Relaxed structures: amorphous SiO2/HfO2 with an oxide layer of 75% B and 25% V

Each slab has the added oxide between SiO2 below and HfO2 above. Learned potentials melted, quenched and relaxed it. DFT then relaxed only its middle, for up to 12 steps.

A slab (B6Hf24O110Si24V2), relaxed in r2SCAN:
166
Lattice="10.5 0 0 0 10.5 0 0 0 29" pbc="T T F"
O 7.549 8.555 5.279
O 10.416 8.448 5.415
O 9.002 6.321 5.46
O 5.518 10.246 5.623
O 6.22 2.295 5.81
Si 8.935 7.883 5.82
O 3.552 1.296 5.92
O 8.865 1.651 6.003
O 2.268 9.375 6.032
O 0.997 1.225 6.148
O 2.024 6.709 6.072
O 0.493 4.634 6.218
Si 5.123 1.172 6.3
O 8.237 4.099 6.27
Si 1.264 8.144 6.319
Si 6.49 9.203 6.357
Si 7.66 2.62 6.522
Si 9.44 5.14 6.488
Si 2.34 0.419 6.554
Si 1.809 5.321 6.939
Si 10.136 1.412 6.973
O 3.163 4.462 7.241
O 5.609 8.139 7.213
O 8.773 8.165 7.428
O 7.305 10.165 7.406
O 9.89 0.076 7.852
O 5.156 1.197 7.938
O 0.75 8.021 7.868
O 10.246 2.674 8.002
O 9.471 5.821 7.966
O 7.465 2.416 8.126
Si 8.641 9.618 8.13
O 2.434 0.303 8.164
O 1.423 5.681 8.492
O 5.323 3.706 8.638
Si 4.047 4.688 8.633
O 4.529 6.225 8.644
Si 0.167 6.698 8.664
Si 5.025 7.752 8.689
Si 6.013 2.256 8.835
O 3.753 8.69 9.105
Si 2.928 10.023 9.5
Si 10.215 2.942 9.605
O 8.64 9.404 9.742
O 6.152 7.944 9.81
O 3.4 4.29 10.047
O 1.249 2.844 10.102
O 9.602 4.348 10.146
O 10.179 6.911 10.163
O 3.752 0.619 10.357
O 6.079 1.759 10.372
O 9.324 1.854 10.39
O 1.811 9.492 10.552
Si 2.147 3.889 10.949
Si 10.245 5.536 11.043
Si 5.073 0.819 11.241
O 1.311 5.242 11.225
Si 6.154 8.352 11.374
Si 8.794 9.202 11.356
O 5.725 9.892 11.561
Si 9.533 1.347 11.908
O 7.676 8.16 11.868
O 10.254 8.786 11.936
O 0.55 0.768 12.023
Si 1.065 9.738 11.961
O 8.482 0.134 12.076
O 5.127 7.427 12.17
O 2.493 3.31 12.412
O 9.554 5.747 12.464
O 4.675 1.543 12.629
O 9.384 2.424 13.102
O 3.765 5.789 13.134
B 4.662 6.763 13.246
O 1.952 9.492 13.322
B 10.258 6.031 13.626
B 4.041 1.714 13.793
O 0.961 5.476 13.903
Hf 2.634 4.452 14.026
O 3.997 2.851 14.544
O 9.619 6.816 14.53
O 5.17 7.093 14.527
O 3.559 0.634 14.607
Si 2.084 10.314 14.733
O 0.851 0.824 14.914
Hf 10.055 2.355 14.934
O 6.077 1.63 15.329
O 1.327 3.394 15.464
O 8.944 4.107 15.642
O 6.537 4.95 15.724
O 3.794 5.181 15.763
V 5.193 6.02 15.894
O 8.655 1.614 16.055
Hf 8.764 6.129 16.099
O 2.361 9.447 16.078
V 4.68 1.649 16.226
Hf 7.351 3.035 16.336
O 7.429 7.65 16.305
B 1.599 2.921 16.695
O 2.796 2.411 17.126
O 4.896 0.34 17.271
O 5.356 2.924 17.286
O 10.204 6.389 17.422
B 1.991 9.622 17.414
O 5.109 6.639 17.579
O 0.63 2.987 17.704
O 0.71 9.937 17.716
O 7.666 5.821 18.112
Hf 7.04 7.689 18.169
O 7.699 3.338 18.348
O 2.958 9.507 18.408
O 2.39 6.526 18.811
B 7.764 4.743 19.025
O 8.533 8.635 18.974
Hf 2.331 2.861 19.154
Hf 0.391 6.339 19.21
O 8.98 1.088 19.333
Hf 5.551 2.897 19.326
O 3.9 4.269 19.314
Hf 4.159 6.269 19.334
Hf 10.02 9.883 19.289
Hf 4.564 10.213 19.289
Hf 9.777 2.826 19.358
O 3.801 1.59 19.506
O 5.531 8.273 19.545
O 9.019 4.735 19.673
O 6.187 1.07 19.801
O 1.006 1.478 19.848
O 1.073 4.427 19.832
O 6.466 4.716 19.828
O 0.677 8.207 19.889
O 10.185 2.947 21.447
O 10.185 6.439 21.447
O 10.188 9.939 21.447
O 4.933 2.944 21.457
O 4.934 6.441 21.456
O 4.938 9.94 21.455
O 2.213 2.935 21.649
O 2.215 9.936 21.646
O 7.463 9.938 21.648
O 7.46 2.939 21.652
O 2.213 6.435 21.651
O 7.462 6.438 21.652
Hf 1.103 1.185 21.931
Hf 6.35 1.188 21.94
Hf 1.099 4.686 21.934
Hf 6.348 4.689 21.942
Hf 1.102 8.184 21.931
Hf 6.351 8.189 21.94
Hf 3.683 2.934 23.041
Hf 8.937 2.939 23.034
Hf 3.685 6.434 23.041
Hf 8.938 6.437 23.035
Hf 3.685 9.934 23.038
Hf 8.939 9.937 23.032
O 4.981 1.188 23.412
O 10.232 1.19 23.401
O 4.978 4.689 23.415
O 10.231 4.691 23.408
O 4.98 8.187 23.412
O 10.233 8.187 23.403
O 2.538 1.183 23.462
O 7.793 1.187 23.462
O 2.537 4.683 23.464
O 7.791 4.688 23.465
O 2.538 8.187 23.462
O 7.792 8.19 23.463

A slab (B6Hf24O110Si24V2), relaxed in r2SCAN:
166
Lattice="10.5 0 0 0 10.5 0 0 0 29" pbc="T T F"
O 5.884 4.93 5.229
O 6.747 2.186 5.315
O 7.482 9.965 5.381
O 4.007 6.961 5.513
O 6.456 7.503 5.527
O 4.28 2.982 5.678
O 2.08 8.963 5.721
O 2.395 1.121 5.797
Si 5.82 3.424 5.885
O 1.711 3.65 5.881
O 1.597 6.34 5.851
Si 5.43 6.338 5.957
Si 7.099 0.85 6.181
Si 2.645 7.499 6.203
O 8.898 7.745 6.24
Si 7.484 8.54 6.193
Si 2.865 2.581 6.318
O 9.919 5.189 6.3
Si 1.023 4.974 6.492
Si 1.762 10.338 6.552
O 0.201 0.15 6.881
O 5.765 0.5 7.081
Si 9.241 6.435 7.13
O 8.332 1.097 7.201
O 6.34 3.605 7.426
O 5.428 6.012 7.572
O 7.07 8.876 7.741
O 7.943 5.783 7.821
O 2.886 7.628 7.808
O 3.097 2.569 7.917
Si 9.657 0.679 8.012
O 2.472 10.2 7.995
O 1.308 4.886 8.094
Si 6.574 5.019 8.208
O 10.321 6.966 8.251
Si 6.027 9.979 8.332
Si 3.154 8.936 8.729
O 10.076 2.051 8.806
O 4.735 9.194 8.86
O 9.525 9.966 9.104
Si 0.525 5.825 9.174
Si 3.136 2.381 9.497
O 6.623 0.191 9.675
O 4.38 1.408 9.807
O 6.472 4.783 9.779
O 9.703 5.225 9.91
O 1.776 1.742 10.118
O 2.684 8.779 10.23
Si 0.2 2.044 10.334
O 3.441 3.766 10.284
O 1.58 6.197 10.327
Si 5.731 1.133 10.655
Si 9.682 9.9 10.718
O 6.629 2.435 10.966
O 9.924 0.91 11.193
Si 6.629 4.049 11.207
O 0.005 3.312 11.287
O 0.398 9.049 11.31
Si 9.636 4.671 11.43
O 8.347 9.272 11.412
B 7.574 8.225 11.476
O 6.844 7.253 11.569
Si 1.981 8.945 11.651
Si 3.73 3.875 11.887
O 8.085 4.439 11.858
O 5.193 0.455 12.043
Si 1.603 6.077 11.958
O 5.289 4.334 12.104
O 0.064 5.644 12.375
O 2.618 10.238 12.415
O 3.463 2.387 12.529
O 2.689 4.977 12.463
O 2.091 7.543 12.471
Si 3.797 0.812 12.826
O 3.921 0.635 14.426
O 0.182 1.843 14.84
O 4.229 8.547 14.86
O 1.496 8.141 14.96
B 4.636 0.769 15.58
O 5.691 1.656 15.594
B 4.786 7.649 15.749
V 2.607 8.845 15.775
O 0.923 5.302 15.877
O 9.24 6.404 16.008
O 6.045 7.287 16.082
V 0.233 0.972 16.152
O 1.733 10.452 16.195
O 9.321 10.474 16.257
O 7.278 3.228 16.512
O 2.898 3.905 16.467
B 10.201 5.576 16.468
O 3.619 7.221 16.475
B 6.13 2.511 16.569
O 4.285 0.013 16.683
B 1.914 4.768 16.66
Hf 7.795 7.127 17.169
O 10.366 2.005 17.624
O 5.317 2.613 17.738
O 9.985 4.893 17.678
O 1.943 8.613 17.893
O 7.019 8.978 17.914
O 1.93 5.254 18.049
Hf 8.543 3.456 18.086
O 7.45 5.39 18.102
O 9.427 8.328 18.106
Hf 8.619 10.251 18.129
O 7.737 1.574 18.342
O 2.512 1.723 18.361
Hf 3.174 6.946 18.434
Hf 3.262 10.31 18.413
Hf 3.506 3.529 18.46
O 4.509 5.474 18.584
O 4.291 8.446 19.009
O 4.873 0.272 19.523
Hf 0.438 8.498 19.546
O 10.126 10.458 19.476
Hf 0.813 1.73 19.564
Hf 6.14 1.805 19.613
Hf 0.513 5.12 19.656
Hf 6.146 5.142 19.665
Hf 6.079 8.926 19.688
O 10.008 3.359 19.754
O 4.859 3.4 20.017
O 7.419 3.547 19.958
O 10.027 6.772 19.971
O 2.066 3.555 20.055
O 2.032 6.96 20.087
O 6.821 7.039 20.062
O 2.033 10.394 20.084
O 7.363 10.444 20.146
O 0.886 1.732 21.749
O 0.884 8.718 21.749
O 6.135 8.72 21.747
O 6.137 1.73 21.751
O 0.882 5.22 21.759
O 6.133 5.219 21.753
O 3.41 1.722 21.94
O 8.661 1.726 21.947
O 3.406 8.716 21.937
O 8.658 8.724 21.944
O 3.407 5.218 21.953
O 8.658 5.223 21.956
Hf 2.291 3.47 22.239
Hf 7.542 3.473 22.241
Hf 2.29 6.967 22.238
Hf 7.543 6.972 22.236
Hf 2.295 10.47 22.226
Hf 7.545 10.474 22.234
Hf 4.877 1.719 23.33
Hf 10.13 1.723 23.334
Hf 4.878 5.217 23.336
Hf 10.126 5.222 23.342
Hf 4.875 8.717 23.326
Hf 10.127 8.723 23.331
O 0.918 3.469 23.713
O 6.166 3.471 23.71
O 0.917 6.974 23.71
O 6.166 6.971 23.702
O 0.918 10.474 23.693
O 6.166 10.47 23.698
O 3.727 3.465 23.765
O 8.979 3.472 23.77
O 3.728 6.972 23.762
O 8.977 6.978 23.764
O 3.728 10.467 23.751
O 8.979 10.473 23.762

A slab (B6Hf24O110Si24V2), relaxed in r2SCAN:
166
Lattice="10.5 0 0 0 10.5 0 0 0 29" pbc="T T F"
O 0.84 8.941 5.209
O 9.098 7.178 5.452
O 5.346 7.885 5.528
O 3.725 9.862 5.472
O 8.989 4.465 5.714
O 6.382 10.398 5.663
O 1.665 0.791 5.776
O 8.192 1.866 5.869
O 2.261 3.598 5.94
O 4.191 5.452 5.905
O 6.791 5.821 5.929
Si 2.143 9.735 5.913
Si 9.937 8.491 5.988
Si 5.168 9.394 6.096
O 8.937 9.77 6.078
Si 8.383 5.905 6.198
Si 5.375 6.476 6.327
Si 7.77 0.373 6.377
Si 1.586 2.216 6.538
Si 9.028 3.075 6.566
O 0.037 2.566 6.744
Si 2.922 4.879 6.732
O 1.899 6.135 6.971
O 2.336 8.826 7.274
O 10.449 7.977 7.443
O 5.347 9.317 7.725
O 8.534 5.994 7.823
Si 1.474 7.513 7.751
O 2.355 1.893 7.925
O 5.153 6.781 7.924
O 7.542 0.557 7.972
O 8.458 3.424 8.064
O 3.437 4.273 8.163
Si 5.214 8.133 8.839
Si 8.52 4.809 8.934
Si 2.932 2.97 8.978
O 1.522 7.091 9.335
Si 7.593 10.085 9.324
O 6.661 8.725 9.537
O 9.133 9.553 9.509
O 9.927 4.792 9.725
O 1.549 3.207 9.826
O 7.238 4.986 9.885
O 4.136 2.55 9.967
O 4.104 8.253 9.958
O 7.422 0.72 10.506
Si 0.19 3.641 10.572
O 0.721 9.17 10.57
B 9.992 9.735 10.558
O 9.543 2.489 10.839
Si 1.131 7.634 10.831
Si 8.652 1.26 11.429
Si 4.552 3.063 11.452
Si 7.003 4.717 11.461
O 9.682 0.034 11.623
O 6.176 3.309 11.576
O 10.387 6.907 11.62
Si 3.867 8.479 11.56
O 3.768 4.434 11.845
O 2.475 7.664 11.767
O 0.779 4.302 11.927
O 3.716 10.027 12.007
O 8.459 4.944 12.176
O 6.029 5.775 12.163
O 5.24 8.138 12.335
O 4.037 1.994 12.542
O 7.947 7.49 12.518
Si 9.184 6.398 12.607
O 8.036 1.612 12.897
Si 6.382 7.171 12.899
Si 4.292 0.521 13.143
B 0.82 3.898 13.222
O 5.922 0.489 13.402
V 3.508 4.769 13.59
B 6.973 1.295 13.712
O 10.303 3.15 13.694
O 1.868 4.248 14.024
O 3.618 6.303 13.954
O 9.646 6.149 14.13
O 3.465 0.271 14.515
O 4.705 3.909 14.506
O 6.274 7.073 14.497
O 7.113 1.938 14.927
Hf 9.002 3.146 15.086
O 0.642 10.198 15.512
O 7.397 4.46 15.625
B 0.51 1.034 15.796
O 9.777 1.583 15.917
O 1.69 1.758 15.908
Si 3.075 0.866 15.986
Hf 5.815 3.147 15.983
O 0.593 7.925 16.004
Hf 9.913 6.411 16.122
Hf 6.451 6.272 16.228
O 4.408 1.741 16.394
O 10.119 4.327 16.358
B 0.59 9.2 16.453
O 8.177 6.896 16.811
O 5.189 4.803 17.063
O 3.064 10.449 17.325
O 5.31 7.544 17.453
O 0.53 9.517 17.782
O 6.357 2.546 17.925
O 6.495 10.042 17.984
Hf 0.375 4.021 18.242
O 0.066 6.148 18.183
Hf 4.885 0.724 18.36
O 2.367 4.544 18.367
O 10.484 2.161 18.524
O 2.715 7.77 18.454
Hf 4.444 4.11 18.808
V 4.599 7.827 18.932
O 3.9 2.289 19.108
O 8.724 4.352 19.213
Hf 1.88 9.506 19.208
B 10.157 1.154 19.358
O 4.002 9.577 19.38
O 4.126 6.138 19.532
O 8.805 0.901 19.566
Hf 7.436 2.759 19.626
Hf 2.059 6.228 19.572
O 8.559 7.986 19.554
Hf 7.506 9.683 19.594
Hf 9.347 6.257 19.862
O 0.68 0.539 20.033
O 5.93 8.08 20.047
O 6.218 0.962 20.104
O 6.019 4.153 20.081
O 0.579 4.816 20.173
O 0.813 7.809 20.156
O 2.144 2.671 21.766
O 7.392 2.683 21.758
O 2.146 6.177 21.764
O 7.396 6.168 21.757
O 2.142 9.674 21.765
O 7.39 9.67 21.757
O 4.866 2.676 21.952
O 10.118 2.676 21.952
O 4.869 6.174 21.95
O 10.121 6.176 21.957
O 4.865 9.676 21.953
O 10.116 9.676 21.951
Hf 0.735 0.925 22.248
Hf 5.982 0.925 22.24
Hf 0.738 4.425 22.248
Hf 5.989 4.425 22.243
Hf 0.737 7.926 22.25
Hf 5.984 7.925 22.24
Hf 3.403 2.673 23.348
Hf 8.65 2.675 23.341
Hf 3.406 6.173 23.346
Hf 8.65 6.173 23.343
Hf 3.4 9.673 23.349
Hf 8.649 9.673 23.341
O 2.109 0.924 23.72
O 7.359 0.926 23.706
O 2.115 4.426 23.718
O 7.362 4.427 23.718
O 2.112 7.926 23.721
O 7.36 7.922 23.709
O 4.552 0.925 23.772
O 9.799 0.924 23.77
O 4.556 4.424 23.77
O 9.803 4.423 23.772
O 4.554 7.923 23.769
O 9.801 7.926 23.773

A slab (B6Hf24O110Si24V2), relaxed in r2SCAN:
166
Lattice="10.5 0 0 0 10.5 0 0 0 29" pbc="T T F"
O 9.739 0.756 5.163
O 1.187 9.284 5.292
O 9.006 8.667 5.49
O 8.738 3.546 5.59
O 8.251 6.157 5.574
Si 10.173 9.781 5.749
O 2.245 6.961 5.949
O 3.973 8.956 5.892
O 6.047 0.08 6.008
Si 9.345 2.083 6.073
O 5.645 2.652 6.099
O 3.972 4.904 6.098
O 6.487 8.022 6.161
Si 2.411 8.58 6.164
Si 8.047 7.609 6.288
Si 8.325 4.835 6.511
O 3.032 2.526 6.617
Si 5.438 9.182 6.567
O 0.265 2.458 6.739
Si 4.377 3.445 6.731
Si 6.451 1.424 6.811
O 8.058 1.578 6.934
Si 2.793 5.747 6.878
O 1.712 4.614 7.349
Si 1.647 2.975 7.372
O 6.914 4.845 7.358
O 10.213 9.863 7.37
O 9.506 5.06 7.624
O 2.159 9.079 7.7
O 8.411 7.379 7.896
O 3.34 6.514 8.19
O 5.422 9.258 8.21
O 5.941 1.275 8.344
O 4.755 3.789 8.291
O 0.404 7.352 8.293
Si 0.667 8.96 8.314
Si 9.608 6.411 8.522
Si 6.05 4.673 8.739
O 1.731 2.239 8.801
O 5.599 6.133 9.334
Si 5.851 10.429 9.25
Si 4.04 6.566 9.633
O 7.107 3.949 9.739
O 0.284 9.41 9.773
O 7.3 10.141 9.957
O 9.679 5.952 10.095
Si 1.28 2.376 10.351
O 3.568 7.944 10.402
O 4.799 0.158 10.464
O 0.113 3.5 10.491
O 3.578 5.386 10.628
O 0.788 1.035 11.083
O 2.611 2.756 11.136
O 5.219 2.923 11.072
Si 6.805 3.163 11.107
Si 10.393 4.957 11.177
Si 0.326 10.008 11.245
O 7.768 1.877 11.294
Si 7.78 0.231 11.406
O 1.314 5.402 11.761
O 9.254 10.113 11.788
Si 2.977 8.336 11.912
Si 3.92 2.831 12.032
O 1.487 9.07 11.953
Si 4.92 0.098 12.1
Si 2.884 5.458 12.088
O 6.96 4.203 12.357
O 6.523 10.419 12.433
O 9.488 4.894 12.517
O 4.04 9.347 12.594
O 3.053 6.936 12.74
O 4.236 1.422 12.792
O 3.616 4.211 12.892
B 9.56 4.96 13.876
V 6.822 4.422 14.052
O 6.269 6.04 14.28
O 8.469 4.379 14.546
O 0.053 5.488 14.606
O 6.155 3.049 14.743
B 6.138 7.287 14.942
O 4.936 7.859 15.033
O 7.979 0.427 15.269
O 7.272 7.868 15.431
O 10.244 8.98 15.585
O 2.158 8.95 15.675
O 4.965 0.329 15.791
B 0.029 5.764 15.993
Hf 6.543 1.387 16.062
B 0.925 9.039 16.235
Hf 4.031 9.145 16.241
Hf 8.398 9.204 16.275
O 1.223 5.866 16.644
O 9.344 5.934 16.644
O 5.455 5.126 16.714
O 1.637 1.244 16.775
B 6.448 4.457 17.28
O 6.79 3.128 17.388
O 7.114 0.044 17.64
O 0.891 9.271 17.643
O 4.663 7.95 17.783
O 8.933 8.272 18.01
O 3.323 10.113 18.115
V 1.694 0.483 18.154
O 3.442 4.4 18.276
O 10.447 4.122 18.38
O 7.027 5.213 18.357
Hf 1.613 5.431 18.547
Hf 4.837 6.029 18.52
Hf 9.006 6.105 18.614
O 10.494 0.675 18.956
O 3.035 6.766 19.249
O 0.257 6.845 19.265
O 2.066 1.855 19.36
Hf 10.283 8.949 19.428
Hf 6.959 0.373 19.555
O 5.507 1.989 19.572
O 8.317 1.965 19.649
Hf 3.661 8.691 19.608
Hf 10.424 2.685 19.702
Hf 3.634 3.044 19.735
Hf 7.013 3.495 19.656
O 8 7.135 20.078
O 5.593 7.231 20.119
O 1.768 9.421 20.144
O 1.73 4.179 20.246
O 5.193 4.507 20.161
O 8.739 4.465 20.199
O 5.304 9.816 20.206
O 8.563 9.801 20.237
B 6.84 7.525 20.572
O 3.457 3.136 21.821
O 6.945 3.134 21.824
O 10.432 3.136 21.819
O 3.467 8.388 21.814
O 6.957 8.385 21.819
O 10.447 8.386 21.817
O 3.452 0.415 22.008
O 6.951 0.415 22.017
O 10.448 0.414 22.01
O 3.455 5.663 22.018
O 6.951 5.664 22.023
O 10.449 5.662 22.017
Hf 5.202 4.55 22.31
Hf 8.697 4.549 22.308
Hf 1.699 4.555 22.301
Hf 1.701 9.805 22.294
Hf 5.203 9.801 22.298
Hf 8.698 9.8 22.3
Hf 3.449 1.886 23.402
Hf 6.947 1.887 23.41
Hf 10.444 1.887 23.402
Hf 3.458 7.141 23.402
Hf 6.955 7.141 23.409
Hf 10.453 7.139 23.403
O 1.698 0.746 23.82
O 5.194 0.741 23.825
O 8.699 0.741 23.827
O 1.691 3.185 23.769
O 5.196 3.183 23.787
O 8.69 3.184 23.785
O 1.704 5.999 23.826
O 5.202 5.995 23.834
O 8.706 5.993 23.831
O 1.708 8.439 23.766
O 5.208 8.437 23.777
O 8.703 8.436 23.78

A slab (B6Hf24O110Si24V2), relaxed in r2SCAN:
166
Lattice="10.5 0 0 0 10.5 0 0 0 29" pbc="T T F"
O 8.508 2.124 5.331
O 8 7.351 5.342
O 0.157 7.94 5.298
O 2.84 7.321 5.381
O 0.565 1.267 5.485
O 5.411 6.386 5.546
O 2.162 9.77 5.495
O 5.884 2.443 5.571
O 3.276 1.653 5.702
O 7.429 4.682 5.699
O 9.048 9.944 5.697
Si 1.643 8.293 5.878
Si 9.2 8.319 5.948
Si 9.534 1 5.964
Si 7.337 3.072 6.004
Si 6.974 6.236 6.017
Si 1.981 0.748 6.111
Si 3.934 6.487 6.24
Si 4.66 1.943 6.52
O 3.195 5.057 6.465
O 4.979 0.571 7.336
O 1.437 8.235 7.475
O 9.583 1.3 7.567
O 7.467 2.858 7.613
O 4.41 3.12 7.609
O 7.012 6.582 7.619
O 9.196 7.953 7.551
O 4.149 7.168 7.682
O 1.915 0.639 7.756
Si 3.121 4.091 7.753
O 1.792 3.168 7.885
O 7.395 0.229 8.182
Si 8.22 1.629 8.371
Si 5.835 0.018 8.589
Si 8.152 7.243 8.579
Si 1.863 1.843 8.848
O 5.68 8.936 8.854
Si 1.738 8.439 9
O 3.365 4.848 9.146
Si 4.469 7.901 9.069
O 8.831 5.95 9.344
O 3.235 8.905 9.387
O 0.69 9.422 9.638
O 0.497 1.485 9.739
O 1.562 6.981 9.654
O 5.549 1 9.84
O 8.035 8.321 9.822
O 8.077 1.882 9.976
O 2.905 2.049 10.06
O 4.683 6.785 10.238
Si 3.906 5.365 10.569
Si 0.455 0.124 10.658
Si 6.802 1.294 10.851
Si 9.179 5.583 10.879
O 9.657 4.047 11.042
Si 1.466 6.714 11.231
Si 8.253 9.199 11.194
O 9.592 10.129 11.341
O 4.817 4.319 11.372
O 7.104 10.306 11.406
O 2.599 5.614 11.521
O 10.415 6.459 11.511
Si 2.414 1.849 11.63
O 1.687 0.376 11.718
O 7.926 5.886 11.863
O 6.347 2.313 11.992
O 1.257 2.874 12.118
O 1.842 8.051 12.111
Si 10.289 3.444 12.417
O 8.178 8.192 12.444
O 3.743 2.107 12.485
Si 5.028 3.128 12.482
B 7.897 6.907 12.781
O 9.232 2.477 13.182
B 2.377 8.356 13.255
O 10.38 4.646 13.496
O 5.269 3.671 13.961
O 7.595 6.684 14.066
O 1.873 5.692 14.239
B 0.519 5.54 14.28
O 2.855 8.626 14.341
V 8.61 2.944 14.83
O 4.065 5.953 15.063
O 7.528 1.859 15.172
O 7.604 4.517 15.158
B 7.659 5.917 15.184
B 2.739 6.141 15.239
O 10.232 6.214 15.166
Hf 5.083 4.447 15.754
O 9.923 2.741 15.936
O 3.631 3.316 16.294
O 7.465 6.527 16.381
O 2.217 6.58 16.441
Hf 0.135 5.953 17.044
O 5.021 6.197 17.6
O 9.276 4.507 17.733
O 2.172 9.325 17.706
O 8.011 9.279 17.692
O 1.26 4.371 17.785
O 1.71 1.682 17.946
O 8.188 2.023 17.855
O 5.618 3.627 17.865
Hf 6.858 7.64 17.918
O 5.099 8.751 17.859
O 5.329 1.191 17.963
Hf 3.586 2.375 18.039
Hf 10.383 2.625 17.968
Hf 3.3 7.669 18.006
O 9.323 6.976 18.354
V 6.752 2.202 18.616
O 1.182 7.005 18.581
O 10.212 0.738 19.051
Hf 1.697 10.38 19.22
Hf 5.177 5.07 19.281
B 10.414 7.322 19.291
Hf 8.588 10.051 19.349
O 6.938 6.111 19.381
Hf 5.096 10.084 19.411
Hf 8.732 5.153 19.522
O 3.427 6.179 19.522
O 3.455 0.833 19.564
Hf 1.706 5.147 19.587
O 3.421 3.646 19.651
O 6.924 0.843 19.772
O 10.324 8.661 19.816
O 7.012 3.522 19.854
O 10.362 3.54 19.872
O 6.851 8.748 19.889
O 3.429 8.792 19.871
O 10.393 6.176 20.235
O 1.651 4.663 21.535
O 5.148 4.67 21.532
O 8.649 4.664 21.53
O 1.652 9.912 21.534
O 5.149 9.919 21.53
O 8.646 9.915 21.531
O 1.649 2.135 21.726
O 5.148 2.142 21.724
O 8.65 2.138 21.726
O 1.649 7.384 21.728
O 5.149 7.392 21.731
O 8.649 7.387 21.721
Hf 3.398 3.255 22.016
Hf 6.899 3.256 22.013
Hf 10.4 3.251 22.016
Hf 3.397 8.504 22.018
Hf 6.899 8.506 22.014
Hf 10.399 8.501 22.013
Hf 1.648 0.665 23.118
Hf 5.148 0.669 23.114
Hf 8.647 0.666 23.116
Hf 1.648 5.915 23.119
Hf 5.148 5.918 23.119
Hf 8.648 5.917 23.113
O 3.398 1.815 23.542
O 6.897 1.816 23.54
O 10.398 1.813 23.545
O 3.4 4.623 23.491
O 6.899 4.623 23.487
O 10.399 4.621 23.487
O 3.396 7.064 23.546
O 6.902 7.066 23.541
O 10.396 7.064 23.542
O 3.4 9.873 23.491
O 6.899 9.874 23.489
O 10.397 9.871 23.485

A slab (B6Hf24O110Si24V2), relaxed in r2SCAN:
166
Lattice="10.5 0 0 0 10.5 0 0 0 29" pbc="T T F"
O 2.934 7.616 5.066
O 2.021 5.082 5.219
O 2.283 10.496 5.434
O 10.009 3.853 5.585
O 4.697 5.555 5.624
Si 3.159 6.142 5.75
O 1.854 2.555 5.839
O 7.084 4.106 5.84
Si 2.674 8.983 5.947
Si 1.091 3.98 6.018
O 6.705 0.15 6.198
Si 2.622 1.268 6.418
O 4.266 1.364 6.405
Si 8.585 3.684 6.431
O 9.384 10.019 6.394
Si 6.032 5.204 6.514
O 4.204 9.258 6.525
Si 5.177 0.056 6.804
O 8.49 2.088 6.775
O 6.965 6.523 6.767
O 1.292 8.655 6.779
Si 8.154 0.487 6.925
O 9.471 7.399 6.997
Si 10.236 8.835 7.19
O 2.877 6.383 7.337
O 1.141 4.42 7.584
O 8.774 4.814 7.611
Si 8.352 6.4 7.63
O 2.164 1.002 7.977
O 5.543 4.683 7.987
Si 2.068 5.465 8.4
O 5.476 10.496 8.367
O 8.065 0.122 8.504
O 10.206 9.215 8.771
O 3.209 4.685 9.245
O 1.077 6.425 9.195
O 8.057 6.713 9.17
Si 4.827 4.753 9.418
Si 2.245 1.243 9.648
Si 9.036 9.976 9.63
Si 4.806 10.459 9.798
O 3.835 1.246 9.966
O 3.912 9.109 10.06
O 5.342 3.501 10.306
O 5.161 6.089 10.29
O 1.614 2.559 10.394
O 1.712 10.402 10.447
Si 8.391 7.268 10.639
O 8.299 8.874 10.555
O 9.559 0.599 10.666
O 6.002 0.068 10.843
Si 0.905 6.533 10.793
Si 2.604 9.182 11.046
O 9.862 6.817 11.118
O 1.795 7.809 11.245
O 1.453 5.138 11.376
Si 1.856 3.577 11.709
O 7.298 6.73 11.695
Si 5.765 6.233 11.797
Si 5.013 3.395 11.902
Si 9.16 1.187 12.125
O 8.998 2.781 12.055
O 3.42 3.479 12.112
Si 6.24 0.542 12.358
O 5.618 2.036 12.529
O 5.656 4.778 12.54
O 3.226 9.48 12.538
O 4.917 7.35 12.617
O 7.798 0.527 12.665
O 0.991 3.282 13.021
O 10.242 0.801 13.302
Si 4.499 8.761 13.283
O 5.685 9.849 13.312
O 9.349 5.623 13.474
Hf 9.657 3.737 13.662
B 8.989 6.57 14.374
B 10.458 0.713 14.647
O 8.033 3.099 14.708
O 4.1 0.917 14.813
O 9.867 7.542 14.771
O 3.994 8.478 14.805
O 1.285 8.908 14.854
O 7.735 6.526 14.951
B 0.719 7.684 14.96
O 1.149 1.057 15.195
O 5.909 2.27 15.449
O 1.513 6.622 15.395
O 9.425 0.396 15.51
B 5.234 1.09 15.525
Hf 2.62 10.303 15.463
B 7.04 3.019 15.578
O 10.276 4.218 15.723
Hf 3.217 7.152 16.2
O 5.637 0.091 16.415
O 4.857 6.011 16.525
Hf 6.834 6.077 16.602
B 8.905 0.49 16.729
O 7.025 3.907 16.743
O 7.899 1.366 17.053
O 2.938 8.967 17.075
O 3.081 0.989 17.335
V 9.97 4.677 17.267
O 8.765 5.917 17.598
O 7.132 7.969 17.601
O 3.567 3.707 17.651
O 9.017 10.014 17.737
Hf 6.745 9.979 17.871
O 0.843 5.232 18.012
O 9.443 3.268 18.235
O 2.974 6.563 18.158
V 3.119 2.281 18.411
Hf 7.352 2.754 18.515
O 6.4 5.842 18.737
Hf 4.432 5.235 18.815
O 1.521 2.55 18.883
Hf 3.106 9.721 18.885
O 1.183 10.189 18.912
O 5.16 9.521 19.14
O 5.451 3.284 19.213
O 6.844 0.906 19.342
Hf 7.99 7.062 19.254
O 10.144 7.695 19.383
Hf 9.965 9.75 19.538
Hf 1.42 6.482 19.613
O 3.56 1.174 19.879
Hf 0.008 3.129 20.024
O 2.694 4.911 20.023
O 2.809 8.106 20.089
O 7.853 8.934 20.104
O 9.554 1.33 20.191
O 7.856 3.723 20.291
O 10.177 5.021 20.389
O 4.961 5.333 21.012
Hf 6.006 10.132 21.002
Hf 5.977 3.47 21.209
O 7.517 6.567 21.269
O 5.424 8.121 21.613
O 1.897 9.93 21.612
O 1.532 3.285 21.737
O 9.908 9.905 21.736
O 6.643 1.673 21.768
O 1.751 6.545 21.752
Hf 3.108 1.293 21.874
Hf 8.714 1.151 22.026
O 4.157 3.112 22.027
Hf 8.747 4.973 21.992
O 9.793 6.763 21.99
Hf 3.051 4.906 22.051
Hf 3.339 8.33 22.061
O 9.403 3.069 22.231
O 4.335 10.254 22.299
Hf 8.41 8.273 22.397
O 7.407 10.066 22.395
O 6.838 4.486 22.771
Hf 5.965 6.35 22.85
O 3.969 6.497 23.112
Hf 0.715 10.003 23.325
Hf 0.539 3.118 23.431
O 1.927 1.335 23.537
Hf 0.654 6.656 23.451
O 9.923 1.153 23.719
O 2.008 8.381 23.691
O 1.92 4.761 23.76
O 9.944 4.944 23.772
O 7.24 7.476 23.802
O 9.981 8.414 23.875
